Relaxed surfaces of KAsTeO6 (P-31c)

Miller indices refer to the conventional cell with roughly a = 5.0 Å, c = 12.0 Å. A slab's termination, or an adsorbate's site, needn't be the most stable one. Unless it was free, the lattice is the bulk crystal's, which may come from another functional.

A (10-12) slab (6 As, 6 K, 36 O and 6 Te atoms), relaxed in r2SCAN:
54
Lattice="5.0169 0 0 0 14.8903 0 0 0 24.9968" pbc="T T F"
O 0.183 5.654 7.517
O 2.735 12.995 7.666
O 1.54 3.186 8.012
O 4.04 10.665 8.048
Te 4.992 4.204 8.549
As 2.578 11.696 8.643
O 3.97 2.574 8.69
O 1.642 10.122 8.675
K 4.941 14.685 8.717
K 2.513 7.463 8.786
O 3.336 4.837 9.352
O 1.028 12.323 9.519
As 2.463 3.236 9.592
Te 0.045 10.69 9.652
O 1.885 1.55 10.033
O 0.97 4.225 10.162
O 4.478 8.897 10.162
O 3.487 11.714 10.19
O 3.086 3.221 11.322
O 4.094 0.516 11.43
O 1.533 7.918 11.442
O 0.651 10.532 11.491
Te 2.483 1.47 11.896
As 0.03 8.877 11.936
O 4.13 7.307 12.267
O 1.477 14.761 12.283
K 0 4.748 12.498
K 2.508 12.194 12.498
O 0.887 2.19 12.73
O 3.54 9.626 12.713
As 4.986 0.62 13.061
Te 2.533 8.027 13.101
O 4.366 13.855 13.505
O 3.484 1.579 13.555
O 0.923 8.98 13.567
O 1.93 6.276 13.675
O 0.539 0.6 14.835
O 4.047 5.272 14.835
O 1.53 12.673 14.807
O 3.132 7.947 14.964
Te 4.972 13.697 15.345
As 2.554 6.261 15.405
O 3.989 12.065 15.477
O 1.681 4.66 15.645
K 2.504 2.034 16.21
O 1.047 6.922 16.307
K 0.075 9.702 16.28
O 3.374 14.266 16.321
Te 0.025 5.293 16.448
As 2.438 12.691 16.354
O 0.977 13.722 16.949
O 3.477 6.311 16.985
O 2.282 11.392 17.33
O 4.834 3.843 17.48

A (0001) slab (4 As, 4 K, 24 O and 4 Te atoms), relaxed in r2SCAN:
36
Lattice="5.0169 0 0 0 8.6895 0 0 0 27.6519" pbc="T T F"
K 0.008 8.679 8.088
O 1.947 0.044 9.72
O 4.01 1.625 9.735
O 1.592 2.629 9.71
O 4.411 4.413 9.745
O 1.493 5.996 9.732
O 4.107 7.013 9.757
As 2.503 1.459 10.8
Te 0.005 2.912 10.781
As 0.006 5.781 10.798
Te 2.504 7.225 10.822
O 3.09 0.061 11.862
O 0.999 1.629 11.853
O 3.419 2.661 11.85
O 0.612 4.399 11.865
O 3.522 5.97 11.876
O 0.902 7.003 11.878
K 5.007 0.016 13.824
K 2.518 4.329 13.827
O 4.106 1.684 15.802
O 1.509 2.716 15.798
O 4.435 4.284 15.79
O 1.606 6.031 15.774
O 4.003 7.065 15.776
O 1.896 8.636 15.787
Te 0.004 5.809 16.83
Te 2.503 1.433 16.871
As 0.005 2.886 16.851
As 2.502 7.253 16.854
O 0.916 1.715 17.942
O 3.515 2.72 17.917
O 0.562 4.301 17.932
O 3.418 6.021 17.895
O 1.016 7.038 17.92
O 3.114 8.621 17.907
K 2.501 4.355 19.564

A (11-24) slab (12 As, 12 K, 72 O and 12 Te atoms), relaxed in r2SCAN:
108
Lattice="8.6895 0 0 0 15.7128 0 0 0 25.6554" pbc="T T F"
O 8.657 1.342 7.588
O 2.292 7.049 7.614
O 6.182 6.991 7.649
O 0.033 9.198 7.588
O 2.508 14.847 7.649
O 6.398 14.906 7.614
K 0.127 4.565 7.978
K 8.562 12.422 7.978
O 6.199 1.915 8.079
O 2.491 9.771 8.079
O 2.585 1.995 8.199
O 6.104 9.851 8.199
As 7.264 0.376 8.322
As 1.426 8.233 8.322
Te 1.48 0.402 8.378
Te 7.21 8.258 8.378
O 8.678 7.138 8.897
O 0.011 14.995 8.897
O 4.304 3.48 9.631
K 4.183 6.196 9.571
O 4.386 11.336 9.631
K 4.506 14.052 9.571
Te 5.814 2.296 9.915
Te 2.876 10.152 9.915
As 2.921 2.312 9.983
O 1.698 3.692 9.973
O 7.116 3.73 9.995
As 5.768 10.168 9.983
O 6.991 11.548 9.973
O 1.574 11.586 9.995
O 6.997 0.74 10.055
O 1.693 8.597 10.055
O 1.743 0.874 10.199
O 4.304 1.11 10.19
O 6.947 8.73 10.199
O 4.386 8.967 10.19
O 8.641 5.118 11.639
O 0.049 12.975 11.639
O 2.795 2.542 11.805
O 6.032 2.553 11.822
As 7.259 3.917 11.849
O 6.038 5.305 11.845
O 2.657 10.41 11.822
O 5.895 10.398 11.805
As 1.43 11.773 11.849
O 2.651 13.162 11.845
Te 1.464 3.94 11.897
Te 7.226 11.797 11.897
O 2.72 5.407 11.965
K 0.046 7.833 11.973
O 5.97 13.263 11.965
K 8.644 15.69 11.973
O 8.658 2.724 12.086
O 0.032 10.58 12.086
O 4.313 6.734 13.569
O 4.377 14.591 13.569
K 4.39 1.625 13.683
O 7.064 4.051 13.691
K 4.299 9.481 13.683
O 1.625 11.908 13.691
O 1.694 4.153 13.81
As 2.914 5.541 13.806
Te 5.808 5.518 13.759
O 1.687 6.905 13.833
O 7.139 6.916 13.85
O 6.996 12.009 13.81
Te 2.881 13.374 13.759
As 5.775 13.398 13.806
O 1.55 14.773 13.85
O 7.002 14.761 13.833
O 4.296 4.34 14.016
O 4.393 12.196 14.016
O 0.041 0.492 15.465
O 2.602 0.728 15.456
O 8.648 8.348 15.465
O 6.088 8.585 15.456
O 6.038 0.861 15.6
O 2.652 8.718 15.6
O 2.771 5.729 15.66
O 6.043 5.766 15.683
As 7.266 7.146 15.672
Te 1.469 7.162 15.741
O 2.646 13.623 15.683
O 5.919 13.585 15.66
As 1.424 15.003 15.672
Te 7.221 15.019 15.741
O 8.649 5.979 16.024
O 0.041 13.835 16.024
K 8.528 3.262 16.084
K 0.161 11.119 16.084
O 4.334 2.32 16.759
O 4.356 10.176 16.759
Te 2.865 1.2 17.277
As 5.77 1.226 17.334
As 2.919 9.082 17.334
Te 5.824 9.057 17.277
O 6.93 7.463 17.456
O 1.759 15.32 17.456
O 1.854 7.543 17.577
O 6.836 15.4 17.577
K 4.472 4.893 17.677
K 4.218 12.749 17.677
O 6.637 2.409 18.041
O 1.837 2.467 18.006
O 2.053 10.265 18.041
O 6.853 10.324 18.006
O 4.377 0.26 18.068
O 4.312 8.117 18.068

A (10-10) slab (6 As, 6 K, 36 O and 6 Te atoms), relaxed in r2SCAN:
54
Lattice="5.0169 0 0 0 12.0919 0 0 0 28.7091" pbc="T T F"
K 2.421 5.79 7.631
O 4.834 7.995 7.627
O 0.151 4.033 7.835
Te 0.022 8.611 9.297
As 0.006 3.519 9.384
O 3.48 9.766 9.41
O 1.472 2.347 9.457
O 1.689 7.653 9.597
O 3.471 4.528 9.734
O 4.089 2.24 10.293
O 1.045 9.897 10.308
O 0.908 4.41 10.652
O 4.052 7.724 10.653
As 2.551 8.851 10.688
Te 2.491 3.264 10.775
K 0.003 0.033 11.842
O 3.105 10.022 12.001
O 1.911 7.914 12.139
O 1.917 2.078 12.208
O 3.11 4.177 12.378
K 5.013 6.044 12.456
Te 2.498 9.052 13.584
As 2.504 3.056 13.677
O 0.893 10.11 13.743
O 4.004 1.988 13.81
O 1.004 4.12 13.922
O 4.091 7.994 13.89
O 1.583 1.948 14.819
O 3.512 10.166 14.787
O 1.496 8.034 14.899
O 3.401 4.064 14.967
As 5.012 9.102 15.032
Te 5.006 3.006 15.126
O 0.601 10.223 16.331
K 2.504 12.09 16.253
O 4.425 8.124 16.502
O 4.419 1.868 16.57
O 0.597 3.976 16.709
K 2.511 6.078 16.867
Te 5 9.31 17.935
As 0.043 2.805 18.022
O 1.544 1.678 18.056
O 3.417 10.456 18.057
O 3.554 3.851 18.401
O 1.581 8.286 18.416
O 0.963 10.574 18.976
O 4.198 1.607 19.113
O 0.971 3.72 19.299
O 3.981 8.392 19.253
As 2.514 9.565 19.325
Te 2.531 2.565 19.412
O 2.659 10.079 20.874
O 2.325 1.949 21.082
K 4.93 11.836 21.078

A (2-1-12) slab (10 As, 10 K, 60 O and 10 Te atoms), relaxed in r2SCAN:
90
Lattice="8.6895 0 0 0 13.0913 0 0 0 27.5027" pbc="T T F"
O 2.534 1.698 7.623
K 4.543 12.976 7.576
O 6.283 1.848 7.752
O 2.035 9.641 8.026
O 6.566 9.59 8.142
O 8.643 0.637 8.234
O 4.383 7.974 8.344
Te 1.444 1.537 9.029
As 7.248 1.605 9.036
Te 2.903 8.73 9.296
As 5.77 8.789 9.311
K 8.608 11.008 9.426
O 8.644 2.667 9.591
O 6.994 0.166 10.08
O 6.04 7.178 10.089
O 4.379 9.647 10.138
O 1.717 0.076 10.212
K 4.451 4.791 10.173
O 2.625 7.063 10.205
O 4.292 0.179 10.444
O 2.583 2.369 10.385
O 6.186 2.458 10.381
O 0.053 7.046 10.509
O 1.688 9.255 10.739
O 6.896 9.361 10.752
As 2.893 0.865 11.442
Te 5.796 0.901 11.446
As 1.432 7.637 11.555
Te 7.251 7.674 11.562
O 4.271 1.698 12.339
K 8.68 3.728 12.317
O 1.623 5.983 12.364
O 6.995 5.955 12.431
O 2.764 12.432 12.453
O 6 12.405 12.523
O 1.66 1.5 12.649
O 0.069 8.28 12.615
O 4.396 5.808 12.713
K 4.369 10.267 12.701
O 7.076 1.479 12.773
O 2.681 8.132 12.825
O 8.629 12.258 12.774
O 5.955 8.089 12.948
Te 2.896 6.454 13.751
As 5.789 6.454 13.751
Te 1.432 13 13.751
As 7.253 13 13.751
O 5.955 4.819 14.555
O 8.629 0.65 14.729
O 2.681 4.776 14.678
O 7.076 11.429 14.73
K 4.369 2.641 14.801
O 4.396 7.1 14.79
O 0.069 4.628 14.888
O 1.66 11.408 14.854
O 2.764 0.476 15.05
O 6 0.503 14.98
O 1.623 6.925 15.138
O 6.995 6.952 15.072
K 8.68 9.18 15.185
O 4.271 11.21 15.164
Te 7.251 5.234 15.94
As 1.432 5.271 15.948
As 2.893 12.043 16.061
Te 5.796 12.007 16.057
O 6.896 3.547 16.75
O 1.688 3.653 16.763
O 0.053 5.862 16.993
O 2.583 10.539 17.118
O 6.186 10.45 17.122
O 4.292 12.729 17.058
O 2.625 5.845 17.298
K 4.451 8.117 17.33
O 1.717 12.832 17.291
O 4.379 3.261 17.365
O 6.04 5.73 17.414
O 6.994 12.741 17.422
O 8.644 10.241 17.912
K 8.608 1.9 18.077
As 5.77 4.119 18.191
Te 2.903 4.178 18.207
As 7.248 11.303 18.467
Te 1.444 11.371 18.474
O 4.383 4.934 19.159
O 8.643 12.271 19.269
O 6.566 3.318 19.361
O 2.035 3.267 19.476
O 6.283 11.06 19.751
O 2.534 11.21 19.879
K 4.543 13.023 19.927

A (11-28) slab (16 As, 16 K, 96 O and 16 Te atoms), relaxed in r2SCAN:
144
Lattice="8.6895 0 0 0 23.4291 0 0 0 25.8305" pbc="T T F"
O 0.047 7.131 7.815
O 8.642 18.846 7.815
O 2.506 7.884 8.111
O 6.184 19.598 8.111
O 6.077 8.013 8.173
O 2.612 19.728 8.173
K 4.349 0.783 8.458
K 4.34 12.498 8.458
O 6.233 5.149 8.683
O 2.267 5.187 8.694
O 2.457 16.863 8.683
O 6.423 16.902 8.694
As 1.422 6.571 8.896
Te 7.219 6.628 8.909
Te 1.47 18.343 8.909
As 7.268 18.285 8.896
O 4.376 9.94 8.952
O 4.313 21.655 8.952
O 6.967 10.285 9.204
O 1.613 10.358 9.231
O 1.723 22 9.204
O 7.077 22.073 9.231
K 0.103 3.181 9.744
Te 2.866 8.946 9.661
As 5.768 8.983 9.704
K 8.586 14.895 9.744
As 2.922 20.698 9.704
Te 5.824 20.66 9.661
O 8.67 5.81 9.866
O 0.02 17.525 9.866
O 8.64 0.494 10.297
O 0.049 12.208 10.297
O 1.689 7.557 10.374
O 6.939 7.729 10.436
O 4.381 7.953 10.351
O 7 19.272 10.374
O 1.75 19.444 10.436
O 4.308 19.667 10.351
O 6.057 0.784 10.46
O 2.696 0.898 10.519
O 2.633 12.498 10.46
O 5.994 12.613 10.519
K 4.21 5.221 10.833
K 4.48 16.935 10.833
As 1.432 11.136 10.899
Te 7.231 11.161 10.914
Te 1.459 22.875 10.914
As 7.257 22.851 10.899
O 5.88 9.851 11.334
O 2.81 21.566 11.334
O 2.675 9.875 11.359
O 6.015 21.589 11.359
O 0.037 10.091 11.516
O 8.652 21.805 11.516
O 4.308 2.643 11.636
O 4.381 14.358 11.636
O 1.71 2.93 11.844
O 6.98 14.644 11.844
O 7.093 2.984 11.879
O 1.596 14.698 11.879
As 2.908 1.581 12.243
Te 5.814 1.569 12.222
Te 2.875 13.283 12.222
As 5.782 13.296 12.243
K 0.026 7.46 12.417
K 8.663 19.175 12.417
O 7.087 0.169 12.589
O 1.602 11.884 12.589
O 1.679 0.28 12.655
O 7.011 11.994 12.655
O 4.299 0.506 12.791
O 4.391 12.221 12.791
O 8.643 4.763 13.04
O 0.046 16.477 13.04
O 6.024 4.989 13.176
O 2.742 5.1 13.242
O 2.666 16.704 13.176
O 5.947 16.814 13.242
K 4.319 9.523 13.414
K 4.371 21.238 13.414
Te 1.47 3.7 13.608
As 7.253 3.688 13.587
As 1.437 15.402 13.587
Te 7.22 15.415 13.608
O 2.748 2.285 13.951
O 6.054 2.339 13.986
O 5.941 14 13.951
O 2.635 14.054 13.986
O 8.653 2.625 14.195
O 0.037 14.34 14.195
O 4.308 6.893 14.315
O 4.382 18.607 14.315
O 1.67 7.109 14.471
O 7.154 7.132 14.497
O 1.535 18.847 14.497
O 7.02 18.823 14.471
As 2.912 5.847 14.932
Te 5.804 5.823 14.916
Te 2.886 17.537 14.916
As 5.777 17.562 14.932
K 8.554 0.048 14.998
K 0.135 11.763 14.998
O 7.041 4.37 15.312
O 1.649 16.085 15.312
O 1.712 4.485 15.371
O 6.095 9.254 15.394
O 6.978 16.2 15.371
O 2.595 20.969 15.394
O 4.295 4.775 15.534
O 8.653 9.031 15.479
O 2.655 9.426 15.457
O 4.394 16.49 15.534
O 0.036 20.745 15.479
O 6.034 21.141 15.457
O 4.365 11.173 15.965
O 4.325 22.888 15.965
K 4.448 2.088 16.086
As 7.266 8 16.126
K 4.241 13.803 16.086
As 1.423 19.715 16.126
Te 1.479 8.038 16.169
Te 7.211 19.752 16.169
O 2.732 6.625 16.6
O 6.068 6.698 16.627
O 5.958 18.34 16.6
O 2.622 18.413 16.627
O 8.658 7.043 16.879
As 2.923 10.413 16.935
Te 5.815 10.355 16.921
O 0.031 18.758 16.879
Te 2.875 22.07 16.921
As 5.766 22.127 16.935
O 1.888 0.12 17.148
O 6.612 0.082 17.137
O 2.078 11.796 17.137
O 6.802 11.835 17.148
K 0.004 4.485 17.373
K 8.685 16.2 17.373
O 6.957 8.97 17.658
O 1.839 9.1 17.72
O 1.732 20.685 17.658
O 6.85 20.814 17.72
O 4.298 9.852 18.015
O 4.392 21.567 18.015

A (11-22) slab (10 As, 10 K, 60 O and 10 Te atoms), relaxed in r2SCAN:
90
Lattice="8.6895 0 0 0 13.0913 0 0 0 27.1447" pbc="T T F"
O 1.785 9.108 7.994
O 6.777 9.263 8.045
K 8.594 12.999 7.953
O 2.449 2.199 8.161
O 6.393 2.306 8.202
O 8.654 4.374 8.73
O 4.382 11.165 8.677
Te 2.884 9.977 9.097
As 5.771 10.008 9.075
Te 1.477 3.252 9.235
As 7.256 3.258 9.207
O 4.377 8.785 9.22
O 6.208 4.8 9.399
K 8.44 7.38 9.357
O 1.754 11.556 9.45
O 6.823 11.62 9.392
O -0.001 2.051 9.463
O 2.614 4.799 9.493
K 4.482 0.876 9.687
O 6.023 9.821 10.838
O 7 3.126 10.974
O 2.612 9.849 10.972
O 1.757 3.177 11.11
O 0.041 10.084 11.071
O 4.311 3.419 11.188
Te 7.231 11.304 11.237
As 2.92 4.627 11.311
Te 5.807 4.647 11.276
O 4.292 5.852 11.325
As 1.441 11.276 11.255
O 0.065 12.506 11.312
O 1.672 5.932 11.654
O 7.098 6.01 11.74
O 2.683 12.571 11.667
O 5.942 12.644 11.773
K 4.38 8.391 12.397
K 8.665 1.888 12.584
O 2.775 4.331 13.132
O 1.58 10.902 13.056
O 7.012 10.931 13.125
O 6.03 4.365 13.187
O 4.393 11.009 13.406
O 8.645 4.46 13.47
Te 1.459 5.676 13.572
As 7.258 5.676 13.572
Te 2.895 12.222 13.572
As 5.777 12.222 13.572
O 4.393 0.343 13.738
O 8.645 6.892 13.675
O 7.012 0.421 14.02
O 2.775 7.021 14.013
O 6.03 6.987 13.957
O 1.58 0.45 14.089
K 8.665 9.465 14.56
K 4.38 2.961 14.747
O 7.098 5.343 15.405
O 5.942 11.8 15.372
O 1.672 5.42 15.491
O 2.683 11.872 15.478
O 4.292 5.501 15.82
As 2.92 6.725 15.834
O 0.065 11.937 15.832
Te 7.231 0.048 15.908
As 1.441 0.076 15.89
Te 5.807 6.705 15.869
O 4.311 7.933 15.957
O 1.757 8.175 16.035
O 0.041 1.268 16.074
O 2.612 1.503 16.172
O 7 8.226 16.171
O 6.023 1.531 16.307
K 4.482 10.477 17.458
O 2.614 6.554 17.652
O 6.208 6.552 17.745
O -0.001 9.301 17.682
O 1.754 12.887 17.695
K 8.44 3.972 17.787
O 6.823 12.824 17.753
O 4.377 2.567 17.925
Te 1.477 8.1 17.91
As 7.256 8.094 17.938
Te 2.884 1.375 18.048
As 5.771 1.344 18.07
O 8.654 6.978 18.415
O 4.382 0.188 18.468
O 6.393 9.046 18.942
O 2.449 9.153 18.984
O 6.777 2.09 19.1
O 1.785 2.244 19.15
K 8.594 11.445 19.192
